Relaxed surfaces of Ir2Ge3 (R-3c)

Miller indices refer to the conventional cell with roughly a = 6.2 Å, c = 16.7 Å. A slab's termination, or an adsorbate's site, needn't be the most stable one. Unless it was free, the lattice is the bulk crystal's, which may come from another functional.

A (01-12) slab with H2O added as an adsorbate (12 Ge, 2 H, 8 Ir and 1 O atoms), relaxed in r2SCAN with the first 10 atoms held:
23
Lattice="6.1526 0 0 0 6.5428 0 0 0 21.9143" pbc="T T F"
Ge 1.754 0.805 5.992
Ge 1.322 4.077 5.992
Ir 0.043 2.219 6.853
Ir 3.033 5.49 6.853
Ge 5.179 0.116 7.413
Ge 4.05 3.387 7.413
Ir 3.076 1.357 8.225
Ir 0 4.629 8.225
Ge 1.072 2.452 9.03
Ge 2.004 5.724 9.03
Ge 5.01 5.012 10.299
Ge 4.079 1.87 10.423
Ir 0.039 2.874 11.131
Ir 3.073 6.204 11.075
Ge 0.792 0.686 11.841
Ge 1.824 4.387 12.107
Ir 2.689 2.145 12.479
Ir 5.729 5.321 12.631
Ge 4.57 3.345 13.184
Ge 4.007 0.263 13.361
H 1.673 5.877 14.459
O 2.554 5.944 14.89
H 2.794 5.032 15.105

A (01-12) slab (12 Ge and 8 Ir atoms), relaxed in r2SCAN with the first 10 atoms held:
20
Lattice="6.1526 0 0 0 6.5428 0 0 0 21.9143" pbc="T T F"
Ge 1.754 0.805 5.992
Ge 1.322 4.077 5.992
Ir 0.043 2.219 6.853
Ir 3.033 5.49 6.853
Ge 5.179 0.116 7.413
Ge 4.05 3.387 7.413
Ir 3.076 1.357 8.225
Ir 0 4.629 8.225
Ge 1.072 2.452 9.03
Ge 2.004 5.724 9.03
Ge 4.993 5.009 10.288
Ge 4.078 1.888 10.414
Ir 0.042 2.865 11.116
Ir 3.061 6.208 11.09
Ge 0.806 0.698 11.835
Ge 1.84 4.386 12.145
Ir 2.721 2.149 12.468
Ir 5.739 5.308 12.567
Ge 4.549 3.387 13.25
Ge 4.129 0.336 13.329

A (11-23) slab (18 Ge and 12 Ir atoms), relaxed in r2SCAN with the first 12 atoms held:
30
Lattice="6.5428 0 0 2.8928 10.2564 0 0 0 22.3896" pbc="T T F"
Ir 2.293 4.89 9.844
Ir 1.357 1.463 9.861
Ge 6.732 5.398 10.93
Ge 7.74 8.974 10.93
Ge 5.724 2.076 11.053
Ir 4.629 4.231 11.203
Ir 5.564 7.658 11.186
Ge 4.469 9.812 11.337
Ge 2.452 2.915 11.459
Ge 3.461 6.49 11.459
Ir 5.942 0.169 12.528
Ir 7.9 6.999 12.545
Ge 8.857 10.25 8.031
Ge 7.515 3.52 8.447
Ir 5.484 2.288 8.635
Ge 5.337 6.936 8.605
Ge 4.445 4.487 8.656
Ir 6.904 8.795 8.747
Ge 3.458 0.932 8.836
Ge 2.198 7.167 8.774
Ir 3.929 8.838 9.104
Ir 6.264 3.05 13.286
Ge 3.842 0.7 13.554
Ir 3.289 3.093 13.643
Ge 1.452 4.722 13.616
Ge 5.747 7.401 13.734
Ge 4.856 4.952 13.785
Ir 4.709 9.6 13.754
Ge 2.677 8.368 13.942
Ge 1.336 1.638 14.358

A (11-23) slab (18 Ge and 12 Ir atoms), relaxed in r2SCAN with the first 19 atoms held:
30
Lattice="6.5428 0 0 2.8928 10.2564 0 0 0 22.3896" pbc="T T F"
Ge 8.857 10.25 6.781
Ge 7.515 3.52 7.197
Ir 5.484 2.288 7.385
Ge 4.445 4.487 7.406
Ge 5.337 6.936 7.355
Ge 2.198 7.167 7.524
Ir 6.904 8.795 7.497
Ge 3.458 0.932 7.586
Ir 3.929 8.838 7.854
Ir 1.357 1.463 8.611
Ir 2.293 4.89 8.594
Ge 6.732 5.398 9.68
Ge 7.74 8.974 9.68
Ge 5.724 2.076 9.803
Ir 5.564 7.658 9.936
Ir 4.629 4.231 9.953
Ge 4.469 9.812 10.087
Ge 2.452 2.915 10.209
Ge 3.461 6.49 10.209
Ir 5.956 0.228 11.273
Ir 7.878 6.875 11.345
Ir 6.224 3.026 12.069
Ge 3.837 0.657 12.302
Ir 3.287 3.049 12.397
Ge 1.438 4.654 12.406
Ge 4.822 4.945 12.524
Ge 5.737 7.373 12.489
Ir 4.703 9.569 12.486
Ge 2.634 8.379 12.626
Ge 1.317 1.608 13.102

A (11-23) slab with H2O added as an adsorbate (18 Ge, 2 H, 12 Ir and 1 O atoms), relaxed in r2SCAN with the first 19 atoms held:
33
Lattice="6.5428 0 0 2.8928 10.2564 0 0 0 22.3896" pbc="T T F"
Ge 8.857 10.25 6.781
Ge 7.515 3.52 7.197
Ir 5.484 2.288 7.385
Ge 4.445 4.487 7.406
Ge 5.337 6.936 7.355
Ge 2.198 7.167 7.524
Ir 6.904 8.795 7.497
Ge 3.458 0.932 7.586
Ir 3.929 8.838 7.854
Ir 1.357 1.463 8.611
Ir 2.293 4.89 8.594
Ge 6.732 5.398 9.68
Ge 7.74 8.974 9.68
Ge 5.724 2.076 9.803
Ir 5.564 7.658 9.936
Ir 4.629 4.231 9.953
Ge 4.469 9.812 10.087
Ge 2.452 2.915 10.209
Ge 3.461 6.49 10.209
Ir 5.941 0.231 11.314
Ir 7.91 7.115 11.362
Ir 6.767 3.39 11.608
Ge 3.794 0.783 12.296
Ge 5.627 7.144 12.436
Ge 4.831 4.579 12.505
Ir 4.78 9.46 12.482
Ir 2.853 3.09 12.555
Ge 1.602 5.121 12.571
Ge 2.662 8.436 12.785
Ge 1.062 1.443 12.904
H 7.049 8.901 14.22
O 7.94 8.763 14.615
H 8.169 9.6 15.04

A (11-23) slab (18 Ge and 12 Ir atoms), relaxed in r2SCAN with the first 19 atoms held:
30
Lattice="6.5428 0 0 2.8928 10.2564 0 0 0 22.3896" pbc="T T F"
Ge 8.857 10.25 6.781
Ge 7.515 3.52 7.197
Ir 5.484 2.288 7.385
Ge 4.445 4.487 7.406
Ge 5.337 6.936 7.355
Ge 2.198 7.167 7.524
Ir 6.904 8.795 7.497
Ge 3.458 0.932 7.586
Ir 3.929 8.838 7.854
Ir 1.357 1.463 8.611
Ir 2.293 4.89 8.594
Ge 6.732 5.398 9.68
Ge 7.74 8.974 9.68
Ge 5.724 2.076 9.803
Ir 5.564 7.658 9.936
Ir 4.629 4.231 9.953
Ge 4.469 9.812 10.087
Ge 2.452 2.915 10.209
Ge 3.461 6.49 10.209
Ir 5.909 0.213 11.32
Ir 7.923 7.171 11.412
Ir 6.765 3.378 11.608
Ge 3.811 0.796 12.339
Ge 5.621 7.132 12.44
Ir 4.783 9.456 12.441
Ge 4.827 4.559 12.508
Ge 1.597 5.13 12.541
Ir 2.837 3.085 12.559
Ge 1.045 1.427 12.892
Ge 2.714 8.404 12.862
